Relaxed structures from a DFT study of gaseous MnCl(CO)3; name: tricarbonylchloromanganese

They can include metastable forms and fragments. An ion may have rearranged or come apart. Learned potentials proposed many of the starting structures.

The neutral form of MnCl(CO)3 (3 C, 1 Cl, 1 Mn and 3 O atoms, singlet), relaxed in ωB97X-D3(BJ):
8
pbc="F F F"
Mn 0.335 -0.559 -0.37
Cl 1.296 -2.161 -1.383
C 0.843 1.178 -0.439
O 1.18 2.262 -0.495
C 0.164 -0.452 1.43
O 0.069 -0.405 2.561
C -1.398 -0.075 -0.579
O -2.489 0.21 -0.726

The cation of MnCl(CO)3 (3 C, 1 Cl, 1 Mn and 3 O atoms, charge +1, sextet), relaxed in ωB97X-D3(BJ):
8
pbc="F F F"
Mn 0.211 -0.318 -0.213
Cl 1.264 -1.876 -1.276
C 1.222 1.713 -0.575
O 1.79 2.64 -0.818
C 0.211 -0.739 2.046
O 0.269 -1.039 3.117
C -1.967 -0.18 -0.931
O -3 -0.202 -1.35

The anion of MnCl(CO)3 (3 C, 1 Cl, 1 Mn and 3 O atoms, charge -1, doublet), relaxed in ωB97X-D3(BJ):
8
pbc="F F F"
Mn 0.382 -0.495 -0.35
Cl 1.288 -2.331 -1.265
C 0.722 1.241 -0.376
O 0.957 2.377 -0.401
C 0.3 -0.426 1.444
O 0.143 -0.338 2.589
C -1.335 -0.141 -0.748
O -2.456 0.114 -0.894
